Relaxed structures from a DFT study of RuO4 adsorbed on Ru(0001) precovered with 5.9 CO per nm²

They can include metastable forms and reference structures, such as a clean host or a free molecule. Learned potentials proposed many of the starting structures, and made any amorphous part.

A slab (C6O10Ru65), relaxed in rev-vdW-DF2 with the first 32 atoms held:
81
Lattice="10.8425 0 0 -5.4212 9.3898 0 0 0 22.5" pbc="T T F"
Ru 0 1.565 6
Ru 2.711 1.565 6
Ru 5.421 1.565 6
Ru 8.132 1.565 6
Ru -1.355 3.912 6
Ru 1.355 3.912 6
Ru 4.066 3.912 6
Ru 6.777 3.912 6
Ru -2.711 6.26 6
Ru 0 6.26 6
Ru 2.711 6.26 6
Ru 5.421 6.26 6
Ru -4.066 8.607 6
Ru -1.355 8.607 6
Ru 1.355 8.607 6
Ru 4.066 8.607 6
Ru 1.355 0.783 8.138
Ru 4.066 0.783 8.138
Ru 6.777 0.783 8.138
Ru 9.487 0.783 8.138
Ru 0 3.13 8.138
Ru 2.711 3.13 8.138
Ru 5.421 3.13 8.138
Ru 8.132 3.13 8.138
Ru -1.355 5.477 8.138
Ru 1.355 5.477 8.138
Ru 4.066 5.477 8.138
Ru 6.777 5.477 8.138
Ru -2.711 7.825 8.138
Ru 0 7.825 8.138
Ru 2.711 7.825 8.138
Ru 5.421 7.825 8.138
Ru 4.056 3.902 10.226
Ru -2.7 6.26 10.246
Ru 0.005 6.255 10.241
Ru -1.35 8.608 10.248
Ru 5.421 1.547 10.256
Ru -0.008 1.552 10.297
Ru 2.71 1.556 10.285
Ru 8.14 1.571 10.266
Ru -1.357 3.902 10.279
Ru 1.358 3.912 10.279
Ru 6.795 3.915 10.25
Ru 2.701 6.26 10.262
Ru 5.436 6.255 10.252
Ru -4.07 8.603 10.278
Ru 1.367 8.613 10.27
Ru 4.074 8.608 10.265
Ru 4.103 0.778 12.309
Ru 2.718 3.119 12.305
Ru 1.346 5.51 12.309
Ru 1.47 0.739 12.417
Ru 6.74 0.805 12.362
Ru 5.386 3.101 12.41
Ru 8.108 3.151 12.367
Ru 0.044 3.268 12.406
Ru -1.374 5.456 12.399
Ru 4.007 5.452 12.403
Ru 6.755 5.496 12.388
Ru -2.69 7.834 12.386
Ru 2.727 7.803 12.358
Ru 5.418 7.795 12.361
Ru 0.073 7.854 12.421
Ru 9.477 0.781 12.505
O 8.019 1.633 13.647
O 4.087 8.498 13.658
C 3.34 5.394 14.186
C 6.341 5.75 14.233
C 0.643 7.907 14.237
C 5.248 2.813 14.283
C -1.6 5.267 14.29
C -2.349 7.972 14.268
O 1.52 0.516 14.446
Ru 0.22 1.722 14.359
O 0.159 3.507 14.427
O 2.985 5.362 15.289
O 5.175 2.637 15.423
O -1.75 5.177 15.43
O 6.152 5.893 15.364
O 0.941 7.934 15.356
O -2.163 8.041 15.404

A slab (C6O10Ru65), relaxed in rev-vdW-DF2 with the first 32 atoms held:
81
Lattice="10.8425 0 0 -5.4212 9.3898 0 0 0 22.5" pbc="T T F"
Ru 0 1.565 6
Ru 2.711 1.565 6
Ru 5.421 1.565 6
Ru 8.132 1.565 6
Ru -1.355 3.912 6
Ru 1.355 3.912 6
Ru 4.066 3.912 6
Ru 6.777 3.912 6
Ru -2.711 6.26 6
Ru 0 6.26 6
Ru 2.711 6.26 6
Ru 5.421 6.26 6
Ru -4.066 8.607 6
Ru -1.355 8.607 6
Ru 1.355 8.607 6
Ru 4.066 8.607 6
Ru 1.355 0.783 8.138
Ru 4.066 0.783 8.138
Ru 6.777 0.783 8.138
Ru 9.487 0.783 8.138
Ru 0 3.13 8.138
Ru 2.711 3.13 8.138
Ru 5.421 3.13 8.138
Ru 8.132 3.13 8.138
Ru -1.355 5.477 8.138
Ru 1.355 5.477 8.138
Ru 4.066 5.477 8.138
Ru 6.777 5.477 8.138
Ru -2.711 7.825 8.138
Ru 0 7.825 8.138
Ru 2.711 7.825 8.138
Ru 5.421 7.825 8.138
Ru 8.145 1.575 10.249
Ru 1.336 3.926 10.246
Ru -2.715 6.274 10.24
Ru 5.421 6.263 10.249
Ru 1.353 8.602 10.249
Ru 0.015 1.55 10.264
Ru 2.719 1.559 10.257
Ru 5.401 1.587 10.292
Ru -1.373 3.906 10.255
Ru 4.081 3.915 10.285
Ru 6.776 3.898 10.273
Ru 0.006 6.272 10.258
Ru 2.719 6.267 10.257
Ru -4.061 8.62 10.263
Ru -1.351 8.597 10.258
Ru 4.062 8.61 10.255
Ru 1.38 0.86 12.349
Ru -0.047 3.138 12.289
Ru 8.135 3.143 12.319
Ru 1.414 5.46 12.343
Ru 4.004 5.475 12.347
Ru -2.699 7.819 12.312
Ru 0.002 7.818 12.306
Ru 4.087 0.654 12.402
Ru 6.797 0.806 12.386
Ru 9.513 0.828 12.431
Ru 5.439 3.14 12.45
Ru 2.616 3.208 12.417
Ru -1.328 5.505 12.418
Ru 6.782 5.459 12.403
Ru 2.698 7.831 12.435
Ru 5.441 7.84 12.39
O 2.736 4.758 13.754
O 1.73 2.104 14.004
C 6.848 0.909 14.288
C 9.745 1.248 14.269
C 6.945 5.226 14.29
C -0.85 5.648 14.253
C 2.678 7.594 14.317
C 5.8 7.978 14.255
O 4.114 0.28 14.361
O 5.033 3.161 14.423
Ru 3.619 2.029 14.479
O 6.886 0.974 15.438
O 9.899 1.503 15.386
O 7.041 5.086 15.43
O -0.582 5.731 15.376
O 6.003 8.073 15.389
O 2.669 7.438 15.46

A slab (C6O10Ru65), relaxed in rev-vdW-DF2 with the first 32 atoms held:
81
Lattice="10.8425 0 0 -5.4212 9.3898 0 0 0 22.5" pbc="T T F"
Ru 0 1.565 6
Ru 2.711 1.565 6
Ru 5.421 1.565 6
Ru 8.132 1.565 6
Ru -1.355 3.912 6
Ru 1.355 3.912 6
Ru 4.066 3.912 6
Ru 6.777 3.912 6
Ru -2.711 6.26 6
Ru 0 6.26 6
Ru 2.711 6.26 6
Ru 5.421 6.26 6
Ru -4.066 8.607 6
Ru -1.355 8.607 6
Ru 1.355 8.607 6
Ru 4.066 8.607 6
Ru 1.355 0.783 8.138
Ru 4.066 0.783 8.138
Ru 6.777 0.783 8.138
Ru 9.487 0.783 8.138
Ru 0 3.13 8.138
Ru 2.711 3.13 8.138
Ru 5.421 3.13 8.138
Ru 8.132 3.13 8.138
Ru -1.355 5.477 8.138
Ru 1.355 5.477 8.138
Ru 4.066 5.477 8.138
Ru 6.777 5.477 8.138
Ru -2.711 7.825 8.138
Ru 0 7.825 8.138
Ru 2.711 7.825 8.138
Ru 5.421 7.825 8.138
Ru 5.429 1.562 10.243
Ru 1.376 3.93 10.224
Ru 4.076 3.88 10.239
Ru -2.711 6.249 10.24
Ru -0.001 1.557 10.29
Ru 2.693 1.551 10.29
Ru 8.125 1.561 10.273
Ru -1.357 3.913 10.284
Ru 6.786 3.917 10.287
Ru 0.012 6.255 10.257
Ru 2.683 6.27 10.257
Ru 5.456 6.256 10.255
Ru -4.069 8.615 10.294
Ru -1.355 8.593 10.255
Ru 1.365 8.597 10.259
Ru 4.081 8.579 10.259
Ru 6.73 0.774 12.289
Ru 2.787 3.125 12.347
Ru 0.011 3.174 12.344
Ru 4.073 0.817 12.421
Ru 9.398 0.768 12.401
Ru 5.397 3.108 12.353
Ru -1.36 5.465 12.417
Ru 1.378 5.531 12.357
Ru 4.076 5.462 12.392
Ru 6.786 5.483 12.366
Ru -2.748 7.795 12.415
Ru 0.058 7.808 12.432
Ru 2.664 7.762 12.354
Ru 5.461 7.75 12.361
Ru 1.398 0.753 12.481
Ru 8.17 3.065 12.498
O 1.451 3.955 13.564
O 4.064 8.472 13.555
C 6.73 3.867 13.8
O 8.715 1.73 14.071
C 4.217 1.15 14.293
Ru -0.196 1.76 14.315
C -1.212 5.176 14.287
C 3.99 5.49 14.297
C -2.953 7.657 14.306
C 0.36 7.84 14.309
O 1.358 0.864 14.503
O 6.667 3.947 14.987
O 4.3 1.339 15.428
O -1.102 4.976 15.42
O 3.918 5.519 15.446
O 0.544 7.853 15.449
O -3.063 7.567 15.451

A slab (C6O10Ru65), relaxed in rev-vdW-DF2 with the first 32 atoms held:
81
Lattice="10.8425 0 0 -5.4212 9.3898 0 0 0 22.5" pbc="T T F"
Ru 0 1.565 6
Ru 2.711 1.565 6
Ru 5.421 1.565 6
Ru 8.132 1.565 6
Ru -1.355 3.912 6
Ru 1.355 3.912 6
Ru 4.066 3.912 6
Ru 6.777 3.912 6
Ru -2.711 6.26 6
Ru 0 6.26 6
Ru 2.711 6.26 6
Ru 5.421 6.26 6
Ru -4.066 8.607 6
Ru -1.355 8.607 6
Ru 1.355 8.607 6
Ru 4.066 8.607 6
Ru 1.355 0.783 8.138
Ru 4.066 0.783 8.138
Ru 6.777 0.783 8.138
Ru 9.487 0.783 8.138
Ru 0 3.13 8.138
Ru 2.711 3.13 8.138
Ru 5.421 3.13 8.138
Ru 8.132 3.13 8.138
Ru -1.355 5.477 8.138
Ru 1.355 5.477 8.138
Ru 4.066 5.477 8.138
Ru 6.777 5.477 8.138
Ru -2.711 7.825 8.138
Ru 0 7.825 8.138
Ru 2.711 7.825 8.138
Ru 5.421 7.825 8.138
Ru 1.335 3.922 10.238
Ru -2.711 6.258 10.243
Ru 5.427 6.261 10.246
Ru 4.07 8.611 10.245
Ru 0.02 1.546 10.284
Ru 2.714 1.547 10.256
Ru 5.403 1.576 10.298
Ru 8.154 1.566 10.265
Ru -1.36 3.913 10.272
Ru 4.079 3.913 10.281
Ru 6.775 3.9 10.261
Ru 0.003 6.272 10.251
Ru 2.724 6.263 10.252
Ru -4.063 8.609 10.258
Ru -1.345 8.602 10.253
Ru 1.35 8.595 10.258
Ru 9.5 0.805 12.316
Ru -0.054 3.087 12.311
Ru 8.151 3.127 12.315
Ru 1.413 5.458 12.337
Ru 4.001 5.476 12.344
Ru 0 7.802 12.311
Ru 4.139 0.673 12.41
Ru 6.834 0.815 12.391
Ru 1.366 0.856 12.372
Ru 2.616 3.208 12.408
Ru 5.445 3.155 12.423
Ru -1.329 5.47 12.412
Ru 6.768 5.454 12.396
Ru -2.693 7.808 12.402
Ru 2.685 7.836 12.434
Ru 5.401 7.861 12.396
O 2.727 4.756 13.749
O 1.745 2.08 14.018
C 7.208 1.199 14.225
C -0.876 5.166 14.234
C 6.684 5.344 14.299
C 2.256 7.62 14.272
C -2.595 7.768 14.303
C 5.244 8.25 14.253
O 4.417 0.459 14.372
O 5.061 3.241 14.399
Ru 3.663 2.094 14.459
O 7.425 1.414 15.341
O -0.635 4.998 15.354
O 6.655 5.288 15.448
O 2.004 7.486 15.392
O 5.169 8.472 15.385
O -2.545 7.739 15.454

A slab (C6O10Ru65), relaxed in rev-vdW-DF2 with the first 32 atoms held:
81
Lattice="10.8425 0 0 -5.4212 9.3898 0 0 0 22.5" pbc="T T F"
Ru 0 1.565 6
Ru 2.711 1.565 6
Ru 5.421 1.565 6
Ru 8.132 1.565 6
Ru -1.355 3.912 6
Ru 1.355 3.912 6
Ru 4.066 3.912 6
Ru 6.777 3.912 6
Ru -2.711 6.26 6
Ru 0 6.26 6
Ru 2.711 6.26 6
Ru 5.421 6.26 6
Ru -4.066 8.607 6
Ru -1.355 8.607 6
Ru 1.355 8.607 6
Ru 4.066 8.607 6
Ru 1.355 0.783 8.138
Ru 4.066 0.783 8.138
Ru 6.777 0.783 8.138
Ru 9.487 0.783 8.138
Ru 0 3.13 8.138
Ru 2.711 3.13 8.138
Ru 5.421 3.13 8.138
Ru 8.132 3.13 8.138
Ru -1.355 5.477 8.138
Ru 1.355 5.477 8.138
Ru 4.066 5.477 8.138
Ru 6.777 5.477 8.138
Ru -2.711 7.825 8.138
Ru 0 7.825 8.138
Ru 2.711 7.825 8.138
Ru 5.421 7.825 8.138
Ru 2.715 1.543 10.232
Ru 0.003 1.548 10.269
Ru 5.411 1.569 10.253
Ru 8.151 1.566 10.251
Ru -1.361 3.911 10.255
Ru 1.349 3.932 10.255
Ru 4.075 3.916 10.258
Ru 6.788 3.912 10.287
Ru 0.015 6.245 10.272
Ru -2.709 6.253 10.27
Ru 2.693 6.257 10.263
Ru 5.435 6.268 10.268
Ru -4.062 8.607 10.252
Ru -1.34 8.607 10.252
Ru 1.362 8.58 10.265
Ru 4.053 8.618 10.256
Ru 1.381 0.799 12.301
Ru 4.069 0.774 12.298
Ru 9.467 0.795 12.344
Ru 5.415 3.101 12.296
Ru 8.137 3.115 12.34
Ru 6.755 0.784 12.42
Ru 0.002 3.096 12.404
Ru 2.724 3.084 12.411
Ru 1.34 5.448 12.425
Ru 4.133 5.423 12.39
Ru -1.381 5.453 12.445
Ru -2.709 7.887 12.402
Ru -0.012 7.863 12.361
Ru 2.697 7.867 12.402
Ru 5.461 7.883 12.382
Ru 6.731 5.421 12.466
O 2.769 6.247 13.614
C -0.082 6.214 13.833
O 4.096 8.546 13.787
C -2.629 4.865 13.934
O 5.363 5.324 14.052
C 6.689 0.83 14.318
C -0.134 2.822 14.285
C 2.985 3.01 14.29
C -2.499 8.316 14.253
Ru 5.022 7.061 14.766
O 0.039 6.448 14.992
O 8.11 4.675 15.095
O -0.209 2.671 15.427
O 3.148 2.99 15.434
O -2.35 8.578 15.369
O 6.66 0.847 15.472
O 5.805 7.561 16.145

A slab (C6O10Ru65), relaxed in rev-vdW-DF2 with the first 32 atoms held:
81
Lattice="10.8425 0 0 -5.4212 9.3898 0 0 0 27.5" pbc="T T F"
Ru 0 1.565 6
Ru 2.711 1.565 6
Ru 5.421 1.565 6
Ru 8.132 1.565 6
Ru -1.355 3.912 6
Ru 1.355 3.912 6
Ru 4.066 3.912 6
Ru 6.777 3.912 6
Ru -2.711 6.26 6
Ru 0 6.26 6
Ru 2.711 6.26 6
Ru 5.421 6.26 6
Ru -4.066 8.607 6
Ru -1.355 8.607 6
Ru 1.355 8.607 6
Ru 4.066 8.607 6
Ru 1.355 0.783 8.138
Ru 4.066 0.783 8.138
Ru 6.777 0.783 8.138
Ru 9.487 0.783 8.138
Ru 0 3.13 8.138
Ru 2.711 3.13 8.138
Ru 5.421 3.13 8.138
Ru 8.132 3.13 8.138
Ru -1.355 5.477 8.138
Ru 1.355 5.477 8.138
Ru 4.066 5.477 8.138
Ru 6.777 5.477 8.138
Ru -2.711 7.825 8.138
Ru 0 7.825 8.138
Ru 2.711 7.825 8.138
Ru 5.421 7.825 8.138
Ru 4.057 3.902 10.227
Ru -2.7 6.26 10.246
Ru 0.005 6.255 10.24
Ru -1.349 8.607 10.249
Ru 5.421 1.548 10.256
Ru -0.007 1.552 10.297
Ru 2.71 1.556 10.285
Ru 8.141 1.572 10.266
Ru -1.356 3.901 10.279
Ru 1.359 3.912 10.279
Ru 6.796 3.915 10.251
Ru 2.701 6.26 10.26
Ru 5.436 6.255 10.252
Ru -4.069 8.603 10.278
Ru 1.368 8.613 10.271
Ru 4.074 8.607 10.264
Ru 4.105 0.78 12.31
Ru 2.72 3.118 12.306
Ru 1.35 5.508 12.307
Ru 1.468 0.739 12.417
Ru 6.74 0.805 12.362
Ru 5.389 3.102 12.41
Ru 8.11 3.154 12.367
Ru 0.044 3.268 12.407
Ru 4.008 5.45 12.404
Ru -1.372 5.458 12.399
Ru 6.758 5.499 12.389
Ru -2.684 7.836 12.385
Ru 2.73 7.801 12.357
Ru 5.42 7.794 12.361
Ru 0.077 7.854 12.419
Ru 9.477 0.781 12.503
O 8.021 1.633 13.644
O 4.09 8.498 13.658
C 3.376 5.364 14.197
C 6.373 5.791 14.235
C 0.697 7.868 14.222
C 5.292 2.823 14.287
C -1.567 5.308 14.297
C -2.29 8.022 14.254
O 1.502 0.504 14.447
Ru 0.212 1.72 14.359
O 0.154 3.505 14.43
O 3.032 5.311 15.303
O 1.008 7.872 15.337
O 5.249 2.65 15.43
O -1.698 5.244 15.44
O 6.193 5.952 15.365
O -2.081 8.121 15.384

A slab (C6O10Ru65), relaxed in rev-vdW-DF2 with the first 32 atoms held:
81
Lattice="10.8425 0 0 -5.4212 9.3898 0 0 0 27.5" pbc="T T F"
Ru 0 1.565 6
Ru 2.711 1.565 6
Ru 5.421 1.565 6
Ru 8.132 1.565 6
Ru -1.355 3.912 6
Ru 1.355 3.912 6
Ru 4.066 3.912 6
Ru 6.777 3.912 6
Ru -2.711 6.26 6
Ru 0 6.26 6
Ru 2.711 6.26 6
Ru 5.421 6.26 6
Ru -4.066 8.607 6
Ru -1.355 8.607 6
Ru 1.355 8.607 6
Ru 4.066 8.607 6
Ru 1.355 0.783 8.138
Ru 4.066 0.783 8.138
Ru 6.777 0.783 8.138
Ru 9.487 0.783 8.138
Ru 0 3.13 8.138
Ru 2.711 3.13 8.138
Ru 5.421 3.13 8.138
Ru 8.132 3.13 8.138
Ru -1.355 5.477 8.138
Ru 1.355 5.477 8.138
Ru 4.066 5.477 8.138
Ru 6.777 5.477 8.138
Ru -2.711 7.825 8.138
Ru 0 7.825 8.138
Ru 2.711 7.825 8.138
Ru 5.421 7.825 8.138
Ru 8.145 1.575 10.249
Ru 1.336 3.926 10.246
Ru -2.715 6.274 10.24
Ru 5.421 6.263 10.249
Ru 1.353 8.602 10.249
Ru 0.015 1.55 10.264
Ru 2.72 1.56 10.257
Ru 5.401 1.587 10.293
Ru -1.372 3.906 10.255
Ru 4.081 3.915 10.285
Ru 6.777 3.899 10.273
Ru 0.006 6.272 10.258
Ru 2.719 6.267 10.257
Ru -4.061 8.62 10.263
Ru -1.351 8.597 10.258
Ru 4.062 8.61 10.255
Ru 1.379 0.86 12.349
Ru -0.047 3.138 12.29
Ru 8.135 3.143 12.319
Ru 1.414 5.459 12.343
Ru 4.004 5.476 12.347
Ru -2.7 7.819 12.312
Ru 0.002 7.819 12.306
Ru 4.087 0.656 12.402
Ru 6.796 0.806 12.386
Ru 9.513 0.829 12.431
Ru 5.438 3.14 12.448
Ru 2.617 3.208 12.417
Ru -1.328 5.505 12.418
Ru 6.782 5.459 12.403
Ru 2.698 7.831 12.435
Ru 5.44 7.84 12.39
O 2.735 4.758 13.754
O 1.726 2.105 14.003
C 6.847 0.913 14.288
C 9.746 1.238 14.272
C 6.943 5.222 14.289
C -0.853 5.663 14.253
C 2.674 7.595 14.317
C 5.799 7.972 14.256
O 4.113 0.278 14.361
O 5.029 3.157 14.421
Ru 3.614 2.026 14.48
O 6.885 0.979 15.438
O 9.901 1.488 15.39
O 7.038 5.079 15.43
O -0.588 5.754 15.376
O 6.003 8.069 15.39
O 2.663 7.438 15.46

A slab (C6O10Ru65), relaxed in rev-vdW-DF2 with the first 32 atoms held:
81
Lattice="10.8425 0 0 -5.4212 9.3898 0 0 0 27.5" pbc="T T F"
Ru 0 1.565 6
Ru 2.711 1.565 6
Ru 5.421 1.565 6
Ru 8.132 1.565 6
Ru -1.355 3.912 6
Ru 1.355 3.912 6
Ru 4.066 3.912 6
Ru 6.777 3.912 6
Ru -2.711 6.26 6
Ru 0 6.26 6
Ru 2.711 6.26 6
Ru 5.421 6.26 6
Ru -4.066 8.607 6
Ru -1.355 8.607 6
Ru 1.355 8.607 6
Ru 4.066 8.607 6
Ru 1.355 0.783 8.138
Ru 4.066 0.783 8.138
Ru 6.777 0.783 8.138
Ru 9.487 0.783 8.138
Ru 0 3.13 8.138
Ru 2.711 3.13 8.138
Ru 5.421 3.13 8.138
Ru 8.132 3.13 8.138
Ru -1.355 5.477 8.138
Ru 1.355 5.477 8.138
Ru 4.066 5.477 8.138
Ru 6.777 5.477 8.138
Ru -2.711 7.825 8.138
Ru 0 7.825 8.138
Ru 2.711 7.825 8.138
Ru 5.421 7.825 8.138
Ru 4.066 3.894 10.235
Ru 0.02 6.261 10.245
Ru -1.36 8.594 10.245
Ru 4.062 8.61 10.234
Ru -0.015 1.554 10.298
Ru 2.703 1.561 10.271
Ru 5.445 1.56 10.251
Ru 8.145 1.561 10.264
Ru -1.354 3.904 10.275
Ru 1.358 3.911 10.283
Ru 6.794 3.913 10.264
Ru -2.707 6.277 10.256
Ru 2.698 6.265 10.251
Ru 5.43 6.253 10.269
Ru -4.053 8.602 10.29
Ru 1.36 8.61 10.261
Ru 2.719 3.138 12.304
Ru 5.374 3.137 12.338
Ru 1.371 5.504 12.306
Ru -2.711 7.82 12.348
Ru 1.476 0.73 12.41
Ru 4.113 0.807 12.398
Ru 6.768 0.792 12.353
Ru 8.114 3.151 12.43
Ru 0.029 3.267 12.426
Ru 4.005 5.428 12.419
Ru -1.341 5.5 12.384
Ru 6.782 5.509 12.433
Ru 0.063 7.84 12.416
Ru 2.723 7.792 12.351
Ru 5.443 7.787 12.399
Ru 9.487 0.778 12.508
O 8.034 1.557 13.661
O 4.033 8.5 13.651
C 6.758 4.004 13.827
C 6.506 6.901 13.946
C 4.261 1.062 14.285
C 3.712 5.33 14.298
C -1.464 5.674 14.289
C 0.538 7.868 14.261
O 1.54 0.459 14.435
Ru 0.249 1.69 14.358
O 0.003 3.462 14.453
O 6.56 3.804 14.982
O 6.593 7.025 15.114
O 4.361 1.219 15.423
O 3.535 5.28 15.437
O -1.56 5.774 15.431
O 0.812 7.891 15.384

A slab (C6O10Ru65), relaxed in rev-vdW-DF2 with the first 32 atoms held:
81
Lattice="10.8425 0 0 -5.4212 9.3898 0 0 0 27.5" pbc="T T F"
Ru 0 1.565 6
Ru 2.711 1.565 6
Ru 5.421 1.565 6
Ru 8.132 1.565 6
Ru -1.355 3.912 6
Ru 1.355 3.912 6
Ru 4.066 3.912 6
Ru 6.777 3.912 6
Ru -2.711 6.26 6
Ru 0 6.26 6
Ru 2.711 6.26 6
Ru 5.421 6.26 6
Ru -4.066 8.607 6
Ru -1.355 8.607 6
Ru 1.355 8.607 6
Ru 4.066 8.607 6
Ru 1.355 0.783 8.138
Ru 4.066 0.783 8.138
Ru 6.777 0.783 8.138
Ru 9.487 0.783 8.138
Ru 0 3.13 8.138
Ru 2.711 3.13 8.138
Ru 5.421 3.13 8.138
Ru 8.132 3.13 8.138
Ru -1.355 5.477 8.138
Ru 1.355 5.477 8.138
Ru 4.066 5.477 8.138
Ru 6.777 5.477 8.138
Ru -2.711 7.825 8.138
Ru 0 7.825 8.138
Ru 2.711 7.825 8.138
Ru 5.421 7.825 8.138
Ru 1.334 3.922 10.237
Ru -2.711 6.258 10.243
Ru 5.427 6.261 10.246
Ru 4.069 8.611 10.245
Ru 0.02 1.545 10.284
Ru 2.715 1.547 10.256
Ru 5.403 1.576 10.298
Ru 8.154 1.565 10.265
Ru -1.359 3.913 10.273
Ru 4.079 3.913 10.281
Ru 6.775 3.899 10.26
Ru 0.003 6.272 10.252
Ru 2.724 6.263 10.252
Ru -4.063 8.609 10.257
Ru -1.346 8.602 10.254
Ru 1.35 8.594 10.257
Ru 9.499 0.804 12.315
Ru -0.053 3.084 12.313
Ru 8.15 3.125 12.315
Ru 1.414 5.46 12.338
Ru 4.002 5.475 12.343
Ru 0.002 7.801 12.311
Ru 4.138 0.673 12.412
Ru 6.833 0.813 12.391
Ru 1.366 0.855 12.371
Ru 2.616 3.208 12.406
Ru 5.445 3.154 12.423
Ru -1.33 5.467 12.409
Ru 6.768 5.453 12.395
Ru -2.691 7.807 12.402
Ru 2.687 7.835 12.436
Ru 5.404 7.861 12.396
O 2.728 4.755 13.749
O 1.737 2.084 14.014
C 7.199 1.189 14.229
C -0.859 5.123 14.221
C 6.682 5.34 14.298
C 2.296 7.619 14.282
C -2.552 7.733 14.301
C 5.285 8.255 14.254
O 4.408 0.46 14.375
O 5.058 3.236 14.398
Ru 3.656 2.095 14.46
O 7.411 1.401 15.345
O -0.613 4.934 15.337
O 6.652 5.282 15.448
O 2.063 7.483 15.405
O 5.228 8.479 15.387
O -2.479 7.686 15.45

A slab (C6O10Ru65), relaxed in rev-vdW-DF2 with the first 32 atoms held:
81
Lattice="10.8425 0 0 -5.4212 9.3898 0 0 0 27.5" pbc="T T F"
Ru 0 1.565 6
Ru 2.711 1.565 6
Ru 5.421 1.565 6
Ru 8.132 1.565 6
Ru -1.355 3.912 6
Ru 1.355 3.912 6
Ru 4.066 3.912 6
Ru 6.777 3.912 6
Ru -2.711 6.26 6
Ru 0 6.26 6
Ru 2.711 6.26 6
Ru 5.421 6.26 6
Ru -4.066 8.607 6
Ru -1.355 8.607 6
Ru 1.355 8.607 6
Ru 4.066 8.607 6
Ru 1.355 0.783 8.138
Ru 4.066 0.783 8.138
Ru 6.777 0.783 8.138
Ru 9.487 0.783 8.138
Ru 0 3.13 8.138
Ru 2.711 3.13 8.138
Ru 5.421 3.13 8.138
Ru 8.132 3.13 8.138
Ru -1.355 5.477 8.138
Ru 1.355 5.477 8.138
Ru 4.066 5.477 8.138
Ru 6.777 5.477 8.138
Ru -2.711 7.825 8.138
Ru 0 7.825 8.138
Ru 2.711 7.825 8.138
Ru 5.421 7.825 8.138
Ru 2.715 1.543 10.232
Ru 0.003 1.548 10.269
Ru 5.411 1.568 10.253
Ru 8.15 1.566 10.251
Ru -1.361 3.91 10.255
Ru 1.349 3.932 10.255
Ru 4.074 3.916 10.258
Ru 6.788 3.911 10.287
Ru 0.015 6.244 10.272
Ru -2.709 6.253 10.27
Ru 2.693 6.257 10.263
Ru 5.435 6.267 10.268
Ru -4.063 8.607 10.252
Ru -1.34 8.607 10.252
Ru 1.362 8.579 10.265
Ru 4.053 8.617 10.257
Ru 1.381 0.798 12.301
Ru 4.068 0.773 12.298
Ru 9.466 0.794 12.344
Ru 5.414 3.101 12.296
Ru 8.136 3.114 12.34
Ru 6.753 0.783 12.42
Ru 0.001 3.094 12.403
Ru 2.724 3.084 12.411
Ru 1.341 5.447 12.425
Ru 4.133 5.423 12.39
Ru -1.381 5.452 12.446
Ru -2.709 7.886 12.402
Ru -0.013 7.862 12.362
Ru 2.696 7.866 12.402
Ru 5.46 7.882 12.382
Ru 6.73 5.421 12.464
O 2.771 6.247 13.615
C -0.082 6.211 13.833
O 4.093 8.548 13.786
C -2.622 4.856 13.934
O 5.365 5.324 14.051
C 6.679 0.83 14.318
C -0.139 2.798 14.281
C 2.987 3.012 14.29
C -2.501 8.303 14.256
Ru 5.015 7.06 14.766
O 0.04 6.442 14.993
O 8.112 4.664 15.094
O -0.217 2.632 15.42
O 3.154 2.994 15.433
O -2.351 8.557 15.373
O 6.645 0.847 15.472
O 5.793 7.561 16.147

A slab (C6O10Ru65), relaxed in rev-vdW-DF2 with the first 32 atoms held:
81
Lattice="10.8425 0 0 -5.4212 9.3898 0 0 0 27.5" pbc="T T F"
Ru 0 1.565 6
Ru 2.711 1.565 6
Ru 5.421 1.565 6
Ru 8.132 1.565 6
Ru -1.355 3.912 6
Ru 1.355 3.912 6
Ru 4.066 3.912 6
Ru 6.777 3.912 6
Ru -2.711 6.26 6
Ru 0 6.26 6
Ru 2.711 6.26 6
Ru 5.421 6.26 6
Ru -4.066 8.607 6
Ru -1.355 8.607 6
Ru 1.355 8.607 6
Ru 4.066 8.607 6
Ru 1.355 0.783 8.138
Ru 4.066 0.783 8.138
Ru 6.777 0.783 8.138
Ru 9.487 0.783 8.138
Ru 0 3.13 8.138
Ru 2.711 3.13 8.138
Ru 5.421 3.13 8.138
Ru 8.132 3.13 8.138
Ru -1.355 5.477 8.138
Ru 1.355 5.477 8.138
Ru 4.066 5.477 8.138
Ru 6.777 5.477 8.138
Ru -2.711 7.825 8.138
Ru 0 7.825 8.138
Ru 2.711 7.825 8.138
Ru 5.421 7.825 8.138
Ru 2.712 1.548 10.262
Ru 0.01 1.553 10.26
Ru 5.409 1.57 10.253
Ru 8.155 1.576 10.257
Ru -1.355 3.923 10.273
Ru 1.361 3.916 10.254
Ru 4.061 3.912 10.257
Ru 6.799 3.889 10.268
Ru -2.706 6.257 10.268
Ru -0.01 6.256 10.26
Ru 2.735 6.258 10.277
Ru 5.438 6.269 10.255
Ru -4.062 8.613 10.257
Ru -1.337 8.614 10.266
Ru 1.36 8.586 10.25
Ru 4.055 8.614 10.264
Ru 1.352 0.786 12.321
Ru 4.079 0.795 12.316
Ru 9.487 0.78 12.314
Ru 5.418 3.18 12.312
Ru -1.337 5.502 12.326
Ru 4.108 5.472 12.337
Ru 6.748 5.461 12.304
Ru 0.005 7.824 12.311
Ru 2.711 7.846 12.312
Ru 6.775 0.75 12.418
Ru -0.007 3.116 12.419
Ru 2.714 3.095 12.43
Ru 8.118 3.142 12.41
Ru 1.354 5.519 12.434
Ru -2.675 7.852 12.42
Ru 5.395 7.874 12.438
O 5.563 4.613 13.884
C 6.777 0.545 14.307
C 2.949 2.917 14.304
C -0.132 2.996 14.313
O 7.883 3.373 14.341
C 1.413 5.825 14.306
C 5.18 7.887 14.32
C -2.409 8.182 14.277
O 3.079 2.825 15.448
Ru 6.697 4.298 15.421
O 1.456 5.999 15.449
O -2.247 8.423 15.396
O 6.787 0.405 15.453
O -0.194 2.924 15.463
O 5.05 7.882 15.469
O 7.476 5.709 15.955
O 5.906 3.229 16.466
